Relaxed structures from a DFT study of interstitial Si at the Si core of the basal 30° Shockley partial in SiC (P63mc)

They can include metastable forms and reference structures, such as a clean host or a free molecule. Learned potentials proposed many of the starting structures, and made any amorphous part.

The defect in the dipole's cell (C448Si449, charge +2), relaxed in r2SCAN:
897
Lattice="19.1785 -20.1684 -0.681 18.2296 20.1684 0.7312 0 0 12.3107" pbc="T T T"
Si 11.865 0.267 0.045
Si 20.766 -2.194 0.13
C 15.384 -0.327 0.083
C 17.287 -17.95 0.207
Si 20.846 -17.331 0.205
C 20.874 -5.357 0.236
Si 19.078 -4.729 0.224
C 19.017 -2.833 0.155
C 24.379 -2.809 0.163
Si 15.473 -2.216 0.189
C 15.561 -15.426 0.294
C 20.892 -15.441 0.255
Si 19.119 -14.807 0.266
C 19.141 -12.912 0.293
C 24.501 -12.929 0.316
Si 15.587 -12.283 0.327
Si 20.924 -12.293 0.293
C 15.59 -10.401 0.325
C 20.926 -10.4 0.301
Si 17.364 -9.771 0.301
Si 22.704 -9.774 0.323
C 17.354 -7.879 0.28
C 22.692 -7.868 0.314
Si 15.573 -7.26 0.296
Si 20.9 -7.251 0.279
C 15.551 -5.375 0.267
Si 13.771 -4.754 0.309
Si 24.443 -4.717 0.266
C 13.73 -2.861 0.274
Si 10.247 -2.317 0.337
Si 26.09 -2.089 0.259
C 13.808 -12.896 0.367
C 10.257 -10.39 0.427
C 26.286 -10.411 0.388
Si 12.036 -9.771 0.375
C 12.031 -7.891 0.355
Si 10.252 -7.284 0.417
Si 26.269 -7.268 0.404
C 10.248 -5.413 0.421
C 26.257 -5.346 0.369
Si 28.072 -9.786 0.459
C 28.066 -7.866 0.487
Si 8.479 -4.784 0.497
C 8.487 -2.906 0.538
C 31.697 -5.351 0.617
Si 29.931 -4.706 0.579
Si 8.67 0.248 0.594
C 3.233 -2.845 0.677
C 30.054 -2.804 0.705
Si 5.009 -2.221 0.657
Si 31.858 -2.18 0.761
C 5.083 -0.327 0.755
Si 3.338 0.313 0.787
C 31.931 -0.284 0.874
Si 35.456 0.33 0.862
C 3.434 2.204 0.881
Si 7.054 2.786 0.942
Si 30.21 0.393 0.96
C 8.85 2.116 0.992
C 30.228 2.271 1.047
Si 33.761 2.858 0.979
C 7.093 4.685 1
Si 5.306 5.334 0.968
Si 7.112 7.849 1.044
Si 28.495 2.982 1.146
Si 10.698 5.295 1.125
Si 32.028 5.387 1.077
C 10.691 7.212 1.128
C 28.496 4.83 1.163
Si 26.714 5.426 1.235
C 26.71 7.298 1.229
Si 12.475 7.849 1.211
Si 28.489 7.908 1.171
C 12.469 9.752 1.225
Si 24.929 10.4 1.227
C 24.932 12.28 1.224
C 24.998 2.257 1.301
C 12.497 4.686 1.26
C 23.183 4.755 1.315
Si 16.074 5.353 1.327
Si 21.401 5.377 1.337
C 16.053 7.249 1.286
C 21.385 7.266 1.308
Si 17.829 7.878 1.306
Si 23.155 7.899 1.282
C 17.822 9.766 1.297
C 23.152 9.776 1.266
Si 14.256 10.387 1.269
Si 19.602 10.399 1.295
C 14.264 12.29 1.293
C 19.612 12.292 1.305
Si 12.49 12.916 1.263
Si 17.84 12.914 1.317
Si 23.164 12.909 1.273
C 23.181 14.791 1.306
Si 21.421 15.431 1.345
Si 25.059 0.371 1.421
C 14.336 2.193 1.419
C 19.697 2.221 1.418
Si 12.521 2.788 1.353
Si 17.907 2.843 1.421
Si 23.215 2.874 1.359
C 17.862 4.73 1.355
C 17.871 14.803 1.353
Si 16.109 15.439 1.361
C 16.181 17.334 1.441
Si 17.961 17.967 1.442
C 23.333 -0.295 1.502
Si 19.782 0.329 1.523
C 18.029 19.862 1.513
C 18.041 -0.318 1.566
Si 14.441 0.302 1.596
C 19.944 -17.956 1.732
C 16.371 -2.845 1.727
C 21.697 -2.824 1.681
Si 18.117 -2.206 1.678
Si 23.453 -2.179 1.68
C 12.656 -0.349 1.692
Si 18.183 -17.322 1.752
C 18.223 -15.435 1.801
Si 16.455 -14.798 1.832
Si 21.797 -14.816 1.802
C 21.818 -12.917 1.83
Si 18.252 -12.288 1.837
C 18.256 -10.401 1.839
Si 20.031 -9.772 1.836
C 14.689 -7.879 1.844
C 20.018 -7.875 1.819
Si 18.234 -7.254 1.812
C 18.208 -5.366 1.773
C 23.564 -5.342 1.806
Si 16.423 -4.738 1.788
Si 21.755 -4.723 1.765
C 27.21 -2.728 1.764
Si 12.818 -2.232 1.805
C 16.473 -12.908 1.858
Si 12.926 -12.269 1.916
Si 23.605 -12.302 1.852
C 12.926 -10.395 1.907
C 23.604 -10.403 1.868
Si 14.699 -9.768 1.866
Si 25.386 -9.779 1.919
C 25.374 -7.865 1.928
Si 12.908 -7.264 1.882
Si 23.58 -7.244 1.856
C 12.888 -5.379 1.865
Si 11.108 -4.757 1.943
Si 27.194 -4.672 1.895
Si 9.365 -9.773 1.974
C 9.363 -7.899 1.962
Si 7.592 -7.275 2.023
Si 28.971 -7.23 2.046
C 7.601 -5.401 2.047
C 11.061 -2.831 1.951
C 28.98 -5.311 2.067
Si 5.844 -4.75 2.11
Si 7.669 -2.259 2.12
Si 32.608 -4.722 2.189
C 5.883 -2.856 2.169
Si 2.369 -2.207 2.229
Si 29.089 -2.139 2.183
C 7.832 -0.366 2.198
C 32.685 -2.824 2.288
Si 34.481 -2.195 2.304
C 2.436 -0.312 2.305
Si 0.689 0.323 2.332
Si 6.034 0.287 2.283
Si 27.644 0.554 2.346
C 34.553 -0.3 2.391
Si 32.803 0.344 2.435
C 6.131 2.175 2.45
Si 4.351 2.819 2.436
C 29.292 -0.277 2.473
C 32.864 2.23 2.514
C 4.398 4.713 2.492
Si 9.781 2.727 2.622
Si 31.115 2.882 2.585
C 9.792 4.647 2.628
C 31.135 4.762 2.623
Si 8.003 5.306 2.563
C 8.01 7.22 2.588
C 27.623 2.367 2.703
Si 29.377 5.425 2.696
C 29.378 7.298 2.703
Si 9.794 7.844 2.658
C 9.789 9.755 2.687
Si 25.854 2.927 2.813
C 25.83 4.793 2.79
Si 13.394 5.33 2.801
Si 24.054 5.402 2.838
C 13.376 7.233 2.765
C 24.045 7.283 2.818
Si 15.156 7.867 2.814
Si 20.494 7.887 2.845
Si 25.819 7.907 2.774
C 15.147 9.761 2.814
C 20.489 9.771 2.832
C 25.817 9.777 2.758
Si 11.573 10.39 2.753
Si 16.931 10.395 2.834
Si 22.266 10.403 2.81
C 11.573 12.304 2.783
C 22.273 12.29 2.814
Si 15.166 12.914 2.843
Si 20.504 12.915 2.845
C 11.606 2.138 2.896
C 22.348 2.234 2.914
Si 15.232 2.828 2.947
Si 20.565 2.855 2.942
C 15.189 4.717 2.866
C 20.525 4.74 2.887
Si 18.741 5.365 2.887
C 18.721 7.258 2.851
C 16.94 12.292 2.851
C 15.196 14.808 2.881
C 20.529 14.801 2.879
Si 18.767 15.436 2.902
C 26.047 -0.249 2.957
Si 22.421 0.345 3.023
C 17.03 2.21 2.969
C 18.821 17.33 2.967
C 15.391 -0.331 3.126
C 20.68 -0.308 3.074
Si 17.131 0.316 3.079
C 19.019 -2.833 3.226
C 24.427 -2.789 3.23
Si 20.771 -2.196 3.193
Si 26.216 -2.115 3.233
C 17.286 -17.951 3.283
Si 20.848 -17.331 3.28
C 20.894 -15.44 3.332
Si 19.121 -14.806 3.343
C 15.551 -5.376 3.341
C 20.875 -5.359 3.307
Si 19.08 -4.73 3.298
Si 24.46 -4.697 3.338
C 13.729 -2.866 3.33
Si 15.471 -2.22 3.252
Si 11.787 0.256 3.294
C 15.561 -15.427 3.371
C 13.809 -12.897 3.444
C 19.142 -12.912 3.371
C 24.501 -12.925 3.393
Si 15.587 -12.282 3.403
Si 20.925 -12.293 3.37
C 15.59 -10.401 3.399
C 20.927 -10.401 3.378
Si 17.364 -9.772 3.377
Si 22.705 -9.773 3.398
C 12.031 -7.891 3.432
C 17.353 -7.88 3.356
C 22.691 -7.869 3.387
Si 15.573 -7.26 3.373
Si 20.9 -7.251 3.354
C 26.272 -5.301 3.422
Si 13.771 -4.756 3.381
C 10.257 -10.388 3.505
C 26.288 -10.407 3.464
Si 12.035 -9.771 3.452
Si 28.071 -9.772 3.534
Si 10.251 -7.285 3.485
Si 26.279 -7.221 3.466
C 10.246 -5.416 3.492
C 28.065 -7.85 3.564
Si 8.477 -4.79 3.586
C 8.475 -2.917 3.649
Si 10.226 -2.315 3.598
C 31.678 -5.344 3.696
Si 29.904 -4.692 3.652
C 3.236 -2.844 3.749
C 29.943 -2.793 3.744
Si 5.012 -2.221 3.726
Si 31.775 -2.176 3.812
C 5.093 -0.326 3.798
Si 3.344 0.313 3.843
Si 8.595 0.263 3.844
Si 35.452 0.329 3.937
C 31.879 -0.285 3.958
Si 30.124 0.365 4.027
C 3.437 2.204 3.956
Si 7.04 2.802 4.027
Si 5.303 5.34 4.046
C 8.815 2.14 4.089
C 30.214 2.248 4.121
Si 33.759 2.858 4.053
C 7.085 4.695 4.079
Si 7.112 7.852 4.121
C 10.217 -0.506 4.161
Si 28.48 2.931 4.231
C 28.489 4.801 4.245
Si 10.7 5.296 4.199
Si 32.028 5.387 4.153
C 10.692 7.214 4.204
Si 28.489 7.911 4.25
C 12.502 4.691 4.331
Si 26.715 5.422 4.312
C 26.711 7.296 4.306
Si 12.474 7.853 4.288
C 12.466 9.758 4.301
C 23.152 9.777 4.343
Si 14.253 10.391 4.346
Si 24.929 10.401 4.304
C 24.933 12.281 4.301
Si 12.479 12.925 4.34
Si 23.164 12.909 4.348
C 24.993 2.267 4.37
Si 12.534 2.798 4.425
Si 23.214 2.876 4.431
C 17.86 4.729 4.433
C 23.18 4.757 4.391
Si 16.072 5.352 4.405
Si 21.4 5.379 4.414
C 16.052 7.248 4.364
C 21.384 7.267 4.385
Si 17.828 7.878 4.383
Si 23.154 7.9 4.359
C 17.821 9.767 4.374
Si 19.601 10.4 4.373
C 14.257 12.295 4.371
C 19.61 12.293 4.383
Si 17.838 12.915 4.395
C 17.866 14.805 4.431
C 23.182 14.791 4.378
Si 16.101 15.439 4.437
Si 21.422 15.432 4.42
Si 25.088 0.384 4.458
C 14.353 2.195 4.492
C 19.693 2.22 4.495
Si 17.904 2.841 4.498
C 16.164 17.334 4.509
Si 17.953 17.967 4.516
C 18.022 -0.317 4.643
C 23.339 -0.285 4.557
Si 19.77 0.327 4.595
C 18.025 19.862 4.591
C 21.685 -2.822 4.739
Si 18.11 -2.206 4.749
Si 23.438 -2.172 4.708
C 12.842 -0.365 4.749
Si 14.527 0.301 4.658
C 19.947 -17.957 4.808
Si 18.184 -17.323 4.828
C 18.205 -5.365 4.848
Si 21.752 -4.721 4.832
C 16.36 -2.842 4.803
C 27.182 -2.729 4.847
C 18.223 -15.435 4.878
Si 16.456 -14.798 4.908
Si 21.794 -14.812 4.881
C 16.472 -12.907 4.935
C 21.817 -12.914 4.908
Si 18.252 -12.288 4.914
Si 23.605 -12.301 4.93
C 18.255 -10.401 4.916
C 23.605 -10.4 4.944
Si 14.704 -9.774 4.944
Si 20.03 -9.772 4.913
C 14.7 -7.892 4.922
C 20.017 -7.875 4.894
Si 18.232 -7.254 4.888
Si 23.578 -7.243 4.924
C 12.922 -5.418 4.942
C 23.558 -5.344 4.869
Si 16.418 -4.736 4.865
Si 12.864 -2.259 4.879
Si 12.925 -12.268 4.992
C 12.927 -10.394 4.984
Si 25.387 -9.774 4.989
C 9.366 -7.891 5.04
C 25.375 -7.854 4.988
Si 12.925 -7.284 4.959
Si 11.149 -4.837 5.018
Si 27.183 -4.659 4.963
C 11.162 -3.008 5.02
Si 9.366 -9.769 5.053
Si 7.59 -7.277 5.102
Si 28.966 -7.222 5.124
C 7.593 -5.406 5.128
C 28.969 -5.305 5.152
Si 5.835 -4.756 5.188
C 5.851 -2.87 5.25
Si 7.606 -2.251 5.202
Si 32.595 -4.72 5.261
C 32.658 -2.823 5.335
Si 2.376 -2.207 5.304
Si 29.023 -2.129 5.271
C 7.619 -0.357 5.299
Si 34.466 -2.195 5.366
C 2.454 -0.312 5.379
Si 0.697 0.322 5.406
Si 5.936 0.304 5.374
C 29.176 -0.254 5.541
C 34.548 -0.3 5.46
Si 32.801 0.344 5.491
C 6.107 2.19 5.53
Si 4.341 2.832 5.516
C 32.862 2.23 5.586
Si 31.112 2.879 5.646
C 4.392 4.721 5.57
Si 8.005 5.307 5.639
Si 9.8 2.74 5.689
C 9.798 4.654 5.705
C 31.134 4.76 5.695
C 8.01 7.22 5.665
Si 9.794 7.846 5.734
C 27.589 2.365 5.781
Si 29.376 5.425 5.763
C 13.374 7.233 5.843
C 29.378 7.297 5.777
C 9.787 9.759 5.763
C 25.818 9.779 5.835
Si 11.571 10.394 5.831
C 10.244 -0.515 5.899
Si 25.835 2.942 5.88
C 15.187 4.716 5.947
C 25.823 4.803 5.867
Si 13.391 5.328 5.881
Si 24.049 5.407 5.914
C 18.721 7.258 5.928
C 24.043 7.286 5.895
Si 15.155 7.867 5.892
Si 20.494 7.888 5.922
Si 25.819 7.908 5.851
C 15.145 9.763 5.89
C 20.489 9.772 5.909
Si 16.93 10.395 5.912
Si 22.266 10.404 5.888
C 11.568 12.309 5.863
C 16.937 12.293 5.928
C 22.274 12.291 5.891
Si 15.161 12.916 5.92
Si 20.505 12.916 5.922
C 25.923 -0.269 6.009
C 11.637 2.157 5.955
C 22.347 2.236 5.989
Si 15.228 2.826 6.027
Si 20.563 2.855 6.017
C 20.524 4.74 5.964
Si 18.741 5.365 5.963
C 15.187 14.811 5.958
C 20.53 14.802 5.956
Si 18.768 15.437 5.978
C 18.823 17.332 6.039
C 20.677 -0.309 6.143
Si 22.415 0.347 6.079
Si 27.589 0.547 6.137
C 17.029 2.21 6.051
Si 26.074 -2.129 6.192
C 15.384 -0.327 6.237
Si 11.865 0.267 6.201
Si 17.129 0.316 6.177
C 19.011 -2.835 6.296
C 24.334 -2.803 6.273
Si 15.473 -2.216 6.343
Si 20.757 -2.197 6.253
C 17.284 -17.95 6.357
Si 20.846 -17.33 6.359
C 15.56 -15.426 6.446
C 20.892 -15.44 6.41
Si 19.12 -14.806 6.421
C 19.141 -12.912 6.448
Si 20.924 -12.293 6.448
C 17.354 -7.879 6.435
Si 20.899 -7.251 6.428
C 15.552 -5.375 6.422
C 20.873 -5.359 6.379
Si 19.077 -4.73 6.372
Si 24.423 -4.704 6.404
C 13.73 -2.861 6.429
C 13.808 -12.897 6.52
C 24.502 -12.928 6.471
Si 15.587 -12.282 6.482
C 15.59 -10.4 6.48
C 20.926 -10.4 6.455
C 26.287 -10.409 6.537
Si 12.035 -9.771 6.531
Si 17.364 -9.771 6.456
Si 22.704 -9.773 6.474
C 12.031 -7.891 6.511
C 22.69 -7.869 6.46
Si 15.574 -7.259 6.451
Si 26.268 -7.249 6.536
C 26.245 -5.315 6.482
Si 13.771 -4.754 6.464
Si 10.248 -2.317 6.493
C 10.257 -10.39 6.582
Si 28.07 -9.776 6.611
C 28.061 -7.85 6.643
Si 10.252 -7.284 6.573
C 10.248 -5.413 6.577
Si 8.48 -4.784 6.653
Si 29.896 -4.685 6.73
C 8.487 -2.906 6.694
Si 8.67 0.248 6.75
C 31.672 -5.339 6.78
C 3.233 -2.845 6.831
C 29.95 -2.784 6.83
Si 5.009 -2.221 6.812
Si 31.809 -2.177 6.875
C 5.083 -0.327 6.91
Si 3.339 0.314 6.941
C 31.905 -0.285 7.019
Si 35.45 0.33 7.007
C 3.434 2.204 7.036
Si 30.175 0.377 7.077
C 8.85 2.116 7.148
Si 7.055 2.786 7.098
Si 33.758 2.858 7.126
Si 5.306 5.335 7.123
C 30.214 2.259 7.187
C 7.093 4.685 7.155
Si 32.027 5.387 7.226
Si 7.112 7.851 7.196
Si 28.484 2.975 7.297
C 28.492 4.825 7.319
Si 10.698 5.296 7.279
C 10.691 7.214 7.282
Si 28.489 7.908 7.327
C 24.979 2.281 7.442
C 12.497 4.687 7.415
Si 26.711 5.425 7.389
C 16.053 7.249 7.44
C 26.709 7.297 7.384
Si 12.474 7.854 7.365
Si 23.154 7.9 7.437
C 12.465 9.76 7.378
C 23.152 9.776 7.421
Si 14.253 10.392 7.424
Si 19.601 10.4 7.45
Si 24.928 10.4 7.383
C 14.255 12.297 7.449
C 24.932 12.28 7.379
Si 12.478 12.928 7.418
Si 23.164 12.909 7.428
Si 25.007 0.409 7.52
Si 12.521 2.788 7.509
Si 23.203 2.884 7.509
C 17.862 4.729 7.51
C 23.176 4.762 7.469
Si 16.074 5.353 7.482
Si 21.397 5.381 7.492
C 21.383 7.268 7.463
Si 17.829 7.878 7.46
C 17.821 9.767 7.451
C 19.611 12.293 7.459
Si 17.838 12.915 7.471
C 17.867 14.805 7.506
C 23.181 14.791 7.461
Si 16.103 15.44 7.509
Si 21.421 15.431 7.5
C 23.297 -0.291 7.644
C 14.337 2.193 7.575
C 19.698 2.219 7.573
Si 17.908 2.842 7.576
C 16.168 17.336 7.569
Si 17.954 17.967 7.584
C 18.042 -0.319 7.72
Si 19.782 0.326 7.674
C 18.024 19.863 7.662
C 21.645 -2.829 7.815
C 26.729 -2.796 7.836
Si 18.12 -2.207 7.83
Si 23.368 -2.177 7.76
C 12.657 -0.349 7.848
Si 14.442 0.301 7.752
C 19.942 -17.956 7.885
Si 18.182 -17.323 7.904
C 18.21 -5.365 7.927
C 23.548 -5.348 7.948
Si 16.424 -4.738 7.942
Si 21.737 -4.727 7.911
C 16.373 -2.845 7.881
C 18.222 -15.435 7.955
Si 16.455 -14.798 7.984
Si 21.796 -14.817 7.957
C 16.473 -12.908 8.012
C 21.817 -12.918 7.985
Si 18.252 -12.288 7.992
Si 23.603 -12.304 8.007
C 18.256 -10.4 7.994
C 23.601 -10.405 8.021
Si 14.7 -9.768 8.022
Si 20.032 -9.771 7.991
C 14.69 -7.879 8
C 20.021 -7.873 7.973
Si 12.909 -7.264 8.037
Si 18.235 -7.254 7.966
Si 23.573 -7.251 8
C 12.889 -5.379 8.02
Si 12.819 -2.232 7.961
Si 12.926 -12.269 8.07
C 12.926 -10.395 8.062
Si 9.365 -9.773 8.13
Si 25.382 -9.788 8.062
C 9.363 -7.899 8.117
C 25.366 -7.877 8.058
Si 11.109 -4.757 8.099
Si 27.115 -4.805 8.068
C 11.062 -2.831 8.107
Si 7.591 -7.276 8.178
Si 28.964 -7.232 8.206
C 7.601 -5.401 8.203
C 28.954 -5.287 8.239
Si 5.844 -4.75 8.265
Si 32.615 -4.72 8.336
C 5.882 -2.856 8.325
Si 7.669 -2.259 8.276
C 32.704 -2.818 8.403
Si 2.367 -2.207 8.381
Si 34.493 -2.194 8.435
C 7.831 -0.366 8.354
Si 6.033 0.287 8.438
Si 29.417 -2.082 8.493
C 2.434 -0.312 8.458
C 34.555 -0.299 8.537
Si 0.687 0.323 8.483
Si 27.639 0.533 8.49
Si 32.808 0.35 8.576
C 6.131 2.176 8.605
Si 4.351 2.819 8.591
C 4.398 4.713 8.647
C 29.333 -0.236 8.662
C 32.863 2.233 8.661
Si 31.115 2.887 8.724
Si 8.003 5.306 8.717
C 8.009 7.22 8.742
C 27.706 -2.657 8.83
Si 9.781 2.727 8.777
C 9.792 4.647 8.783
C 31.135 4.765 8.771
Si 29.376 5.425 8.848
Si 9.794 7.844 8.811
C 9.787 9.755 8.839
C 27.618 2.35 8.861
C 25.829 4.789 8.945
C 13.376 7.233 8.918
C 29.378 7.297 8.858
Si 25.819 7.906 8.93
C 25.817 9.777 8.913
Si 11.571 10.391 8.909
C 11.568 12.31 8.943
Si 25.848 2.922 8.964
C 15.189 4.717 9.022
C 20.524 4.739 9.043
Si 13.394 5.33 8.955
Si 18.741 5.365 9.042
Si 24.052 5.402 8.993
C 18.721 7.257 9.005
C 24.044 7.282 8.973
Si 15.156 7.867 8.968
Si 20.493 7.888 9.001
C 15.148 9.761 8.966
C 20.489 9.771 8.987
Si 16.932 10.394 8.988
Si 22.266 10.403 8.966
C 16.941 12.291 9.005
C 22.273 12.29 8.969
Si 15.168 12.914 8.996
Si 20.504 12.915 8.999
C 15.2 14.808 9.033
C 20.528 14.801 9.033
C 25.957 -0.177 9.058
C 11.606 2.138 9.051
C 17.032 2.209 9.125
C 22.349 2.236 9.072
Si 15.233 2.827 9.102
Si 20.564 2.855 9.098
Si 18.766 15.437 9.054
C 18.816 17.331 9.114
Si 25.778 -1.985 9.172
C 20.676 -0.309 9.234
Si 17.134 0.315 9.236
Si 22.412 0.347 9.18
C 15.393 -0.332 9.282
C 17.285 -17.95 9.436
Si 20.847 -17.332 9.435
C 19.015 -2.834 9.385
C 24.207 -2.822 9.39
Si 15.475 -2.22 9.409
Si 20.762 -2.195 9.354
Si 11.787 0.256 9.449
C 15.561 -15.426 9.524
C 20.892 -15.441 9.487
Si 19.119 -14.807 9.498
C 19.141 -12.912 9.526
C 24.499 -12.927 9.548
Si 20.924 -12.293 9.525
C 20.926 -10.4 9.534
Si 17.365 -9.771 9.533
C 17.355 -7.878 9.511
C 22.693 -7.869 9.543
Si 15.574 -7.26 9.528
Si 20.9 -7.25 9.51
C 15.553 -5.375 9.497
C 20.874 -5.355 9.466
Si 13.773 -4.756 9.537
Si 19.077 -4.729 9.456
Si 24.404 -4.728 9.494
C 13.732 -2.866 9.486
C 13.809 -12.897 9.598
Si 15.587 -12.283 9.558
C 15.59 -10.401 9.555
C 26.283 -10.41 9.618
Si 12.035 -9.772 9.607
Si 22.705 -9.775 9.554
C 12.031 -7.892 9.588
Si 10.251 -7.285 9.641
Si 26.25 -7.297 9.615
C 10.246 -5.416 9.647
C 26.212 -5.387 9.576
C 10.257 -10.389 9.66
Si 28.07 -9.787 9.689
C 28.059 -7.865 9.721
Si 8.477 -4.79 9.742
Si 29.954 -4.698 9.824
C 8.475 -2.917 9.804
Si 10.226 -2.316 9.753
C 31.708 -5.359 9.852
C 3.232 -2.844 9.902
Si 5.01 -2.221 9.881
C 30.213 -2.798 9.976
Si 31.942 -2.171 9.997
C 5.092 -0.326 9.953
Si 3.342 0.313 9.998
Si 8.595 0.263 9.999
C 31.928 -0.273 10.12
Si 35.455 0.33 10.089
C 3.436 2.203 10.111
Si 30.186 0.419 10.195
C 8.815 2.14 10.244
Si 7.04 2.801 10.183
Si 33.76 2.859 10.206
C 7.084 4.695 10.234
Si 5.302 5.339 10.202
C 10.217 -0.506 10.316
C 30.233 2.28 10.274
Si 32.028 5.387 10.305
Si 7.11 7.849 10.275
Si 28.485 2.932 10.382
C 28.49 4.801 10.397
Si 10.7 5.295 10.354
C 10.692 7.213 10.358
Si 12.476 7.849 10.441
Si 28.488 7.91 10.404
C 24.993 2.272 10.535
C 12.502 4.691 10.486
C 23.18 4.757 10.547
Si 26.715 5.419 10.467
C 16.052 7.248 10.519
C 21.384 7.267 10.54
C 26.711 7.294 10.461
Si 17.829 7.877 10.538
Si 23.155 7.899 10.514
C 12.469 9.753 10.453
C 17.822 9.766 10.529
C 23.152 9.776 10.498
Si 14.258 10.386 10.501
Si 19.602 10.4 10.528
Si 24.929 10.401 10.46
C 14.267 12.288 10.525
C 19.612 12.292 10.538
C 24.932 12.281 10.456
Si 12.494 12.914 10.495
Si 17.84 12.914 10.549
Si 23.164 12.909 10.503
C 23.181 14.792 10.533
Si 25.072 0.4 10.634
C 14.353 2.194 10.647
Si 12.534 2.797 10.58
Si 23.212 2.878 10.591
C 17.861 4.728 10.589
Si 16.073 5.351 10.56
Si 21.4 5.379 10.57
C 17.87 14.804 10.585
Si 16.108 15.439 10.589
Si 21.421 15.432 10.575
Si 27.38 -2.7 10.72
C 23.335 -0.283 10.728
C 19.696 2.219 10.653
Si 17.905 2.84 10.655
C 16.17 17.337 10.656
Si 17.957 17.967 10.666
C 18.027 19.862 10.744
C 18.025 -0.317 10.803
Si 14.528 0.301 10.814
Si 19.774 0.327 10.759
C 21.663 -2.822 10.925
Si 18.114 -2.206 10.913
Si 23.396 -2.164 10.922
C 12.842 -0.365 10.904
C 19.946 -17.957 10.963
Si 18.183 -17.324 10.984
C 18.222 -15.436 11.034
Si 21.793 -14.814 11.036
Si 18.233 -7.253 11.045
C 18.207 -5.364 11.007
C 23.55 -5.345 11.043
Si 16.419 -4.736 11.022
Si 21.742 -4.721 11.002
C 16.363 -2.841 10.962
Si 12.864 -2.259 11.034
Si 16.454 -14.798 11.064
C 16.472 -12.908 11.091
C 21.815 -12.916 11.064
Si 12.926 -12.269 11.147
Si 18.252 -12.288 11.07
Si 23.602 -12.304 11.086
C 12.927 -10.394 11.139
C 18.255 -10.4 11.072
C 23.601 -10.405 11.102
Si 14.704 -9.774 11.099
Si 20.031 -9.771 11.069
C 14.701 -7.892 11.077
C 20.019 -7.873 11.052
Si 12.925 -7.284 11.115
Si 23.574 -7.251 11.09
C 12.922 -5.418 11.097
Si 27.182 -4.942 11.131
Si 9.366 -9.769 11.208
Si 25.382 -9.788 11.151
C 9.366 -7.891 11.195
C 25.368 -7.875 11.158
Si 11.149 -4.837 11.173
C 11.162 -3.008 11.175
Si 7.59 -7.277 11.257
Si 28.991 -7.275 11.282
C 7.592 -5.406 11.283
C 29.015 -5.362 11.308
Si 5.834 -4.756 11.343
Si 32.628 -4.723 11.423
C 5.849 -2.87 11.404
Si 7.605 -2.251 11.357
C 32.742 -2.826 11.532
Si 2.374 -2.208 11.46
Si 34.513 -2.195 11.542
Si 29.387 -2.032 11.493
C 7.619 -0.357 11.454
C 2.454 -0.312 11.535
Si 5.935 0.303 11.529
C 34.57 -0.299 11.622
Si 0.697 0.321 11.563
C 29.276 -0.185 11.722
Si 32.828 0.352 11.66
C 6.106 2.189 11.685
C 32.87 2.235 11.746
Si 4.34 2.831 11.672
C 4.391 4.721 11.725
Si 9.8 2.74 11.844
Si 31.123 2.891 11.811
Si 8.004 5.306 11.794
C 8.009 7.22 11.82
C 27.605 2.367 11.934
C 9.798 4.654 11.86
C 31.137 4.767 11.853
Si 29.378 5.427 11.918
C 29.379 7.299 11.931
Si 9.795 7.841 11.89
C 9.79 9.752 11.918
Si 25.846 2.935 12.046
C 25.827 4.797 12.026
Si 13.392 5.327 12.036
C 13.375 7.231 11.997
Si 15.156 7.865 12.047
Si 25.819 7.907 12.006
C 15.148 9.759 12.046
C 25.818 9.779 11.99
Si 11.58 10.377 11.986
Si 22.266 10.404 12.043
C 11.589 12.285 12.017
C 22.275 12.291 12.047
C 10.244 -0.515 12.054
C 11.637 2.157 12.11
C 15.187 4.716 12.103
C 20.526 4.739 12.12
Si 18.742 5.365 12.119
Si 24.052 5.404 12.071
C 18.722 7.257 12.083
C 24.044 7.284 12.051
Si 20.495 7.887 12.078
C 20.489 9.771 12.065
Si 16.933 10.393 12.067
C 16.944 12.289 12.084
Si 15.171 12.911 12.075
Si 20.505 12.915 12.077
C 15.207 14.803 12.114
C 20.53 14.802 12.111
Si 18.768 15.437 12.134
C 25.962 -0.269 12.159
C 17.028 2.21 12.207
C 22.352 2.235 12.151
Si 15.228 2.826 12.183
Si 20.566 2.855 12.176
C 18.82 17.332 12.196
C 20.686 -0.307 12.311
Si 17.129 0.316 12.335
Si 22.428 0.349 12.257
Si 27.629 0.553 12.3
